Relaxed crystal structures

Ba2Ag2GeAs (P-6m2), relaxed in r2SCAN:
{"group": "P-6m2", "cell": {"a": 4.569, "c": 9.46}, "sites": [["Ba", "2g", 0, 0, 0.2557], ["Ag", "1c", "1/3", "2/3", 0], ["Ge", "1e", "2/3", "1/3", 0], ["Ag", "1f", "2/3", "1/3", 0.5], ["As", "1d", "1/3", "2/3", 0.5]]}

Ba6Ag5Te9 (Cm), relaxed in r2SCAN:
{"group": "Cm", "cell": {"a": 8.42, "b": 14.556, "c": 12.284, "beta": 103.89}, "sites": [["Ba", "2a", 0.391, 0, 0.174], ["Ba", "4b", 0.3865, 0.3338, 0.174], ["Ba", "2a", 0.6025, 0, 0.8228], ["Ba", "4b", 0.5963, 0.3351, 0.8221], ["Ag", "2a", 0.1321, 0, 0.4105], ["Ag", "4b", 0.1425, 0.336, 0.4104], ["Ag", "4b", 0.852, 0.3331, 0.5978], ["Te", "2a", -0.0049, 0, 0.0007], ["Te", "4b", -0.0073, 0.3329, -0.0017], ["Te", "2a", 0.783, 0, 0.3492], ["Te", "4b", 0.7828, 0.3336, 0.349], ["Te", "2a", 0.213, 0, 0.6507], ["Te", "4b", 0.2003, 0.3298, 0.6498]]}

Ba2Ag2Te3 (C2/m), relaxed in r2SCAN:
{"group": "C2/m", "cell": {"a": 8.394, "b": 4.857, "c": 12.173, "beta": 100.6}, "sites": [["Ag", "4i", 0.1039, 0, 0.4109], ["Ba", "4i", 0.3797, 0, 0.175], ["Te", "2a", 0, 0, 0], ["Te", "4i", 0.2429, 0, 0.652]]}

Ba10Ag9Te15 (Cm), relaxed in r2SCAN:
{"group": "Cm", "cell": {"a": 8.391, "b": 24.344, "c": 12.143, "beta": 101.01}, "sites": [["Ba", "2a", 0.38, 0, 0.175], ["Ba", "4b", 0.3761, 0.1998, 0.1733], ["Ba", "4b", 0.3754, 0.4012, 0.1752], ["Ba", "2a", 0.6157, 0, 0.82], ["Ba", "4b", 0.6107, 0.2008, 0.8258], ["Ba", "4b", 0.6114, 0.4013, 0.8216], ["Ag", "2a", 0.101, 0, 0.4126], ["Ag", "4b", 0.103, 0.1998, 0.4084], ["Ag", "4b", 0.1085, 0.4028, 0.415], ["Ag", "4b", 0.883, 0.2006, 0.5916], ["Ag", "4b", 0.888, 0.4008, 0.5929], ["Te", "2a", -0.0033, 0, -0.0004], ["Te", "4b", -0.0063, 0.1989, 0.0003], ["Te", "4b", -0.006, 0.4002, -0.0015], ["Te", "2a", 0.7585, 0, 0.3501], ["Te", "4b", 0.7558, 0.1999, 0.3479], ["Te", "4b", 0.7581, 0.3999, 0.3488], ["Te", "2a", 0.2379, 0, 0.6489], ["Te", "4b", 0.2305, 0.1995, 0.6497], ["Te", "4b", 0.2305, 0.3963, 0.6529]]}
